Relaxed point defects in InSbMgTe (Pmn21)

Each is one defect in a periodic cell, named by the atoms that it adds and removes. Nearby atoms may have rearranged, and its site needn't be the most stable one. Unless it was free, the lattice is the bulk crystal's, which may come from another functional.

One Te vacancy (In16Mg16Sb16Te15), relaxed in r2SCAN+rVV10:
63
Lattice="0 0 -12.9916 9.1617 -9.1836 19.4873 -9.1617 -9.1836 -19.4873" pbc="T T T"
Sb -7.049 -7.84 -24.615
In -6.951 -10.071 -22.895
Sb -4.679 -10.393 -21.214
Te -4.602 -5.765 -21.078
Mg -4.621 -12.631 -19.508
In -4.599 -8.184 -19.486
Sb -6.899 -7.989 -17.86
Te -2.349 -12.618 -17.832
Te -2.305 -3.417 -17.845
Mg -2.289 -14.96 -16.239
In -6.909 -10.265 -16.212
In -2.31 -10.176 -16.213
Mg -2.317 -5.689 -16.205
Sb -4.586 -10.472 -14.611
Te -4.632 -5.773 -14.585
In -4.623 -8.195 -12.962
Mg 0 -3.494 -12.982
Mg -4.515 -12.703 -12.894
Mg 0 -12.713 -12.91
Sb -2.293 -7.963 -11.4
Te -2.284 -3.475 -11.353
Te -2.236 -12.741 -11.202
In -2.327 -10.22 -9.747
Mg -2.293 -5.737 -9.689
Mg -2.138 -15.057 -9.542
Sb 0 -10.45 -8.173
Te 0 -5.722 -8.069
Sb 0 -1.081 -8.059
In 0 -16.671 -7.188
In 0 -8.175 -6.497
Mg 0 -3.391 -6.456
Mg 0 -12.443 -6.255
Sb -2.299 -7.934 -4.9
Sb 2.299 -7.934 -4.9
Te 2.305 -3.417 -4.853
Te 2.349 -12.618 -4.84
Mg 2.289 -14.96 -3.247
In 2.31 -10.176 -3.221
Mg 2.317 -5.689 -3.213
Sb 0 -1.268 -1.715
Te 0 -14.964 -1.599
Sb 0 -10.491 -1.65
Sb 4.586 -10.472 -1.619
Te 0 -5.789 -1.61
Te 4.632 -5.773 -1.593
In 0 -17.409 -0.022
In 0 -8.219 -0.013
In 4.623 -8.195 0.03
Mg 4.515 -12.703 0.097
Sb 2.293 -7.963 1.592
Te 2.284 -3.475 1.639
Te 2.236 -12.741 1.789
In 6.951 -10.071 3.088
In 2.327 -10.22 3.245
Mg 2.293 -5.737 3.303
Mg 2.138 -15.057 3.449
Sb 4.679 -10.393 4.769
Te 4.602 -5.765 4.905
Mg 4.621 -12.631 6.475
In 4.599 -8.184 6.497
Sb 6.899 -7.989 8.123
In 6.909 -10.265 9.771
Sb 7.049 -7.84 14.36
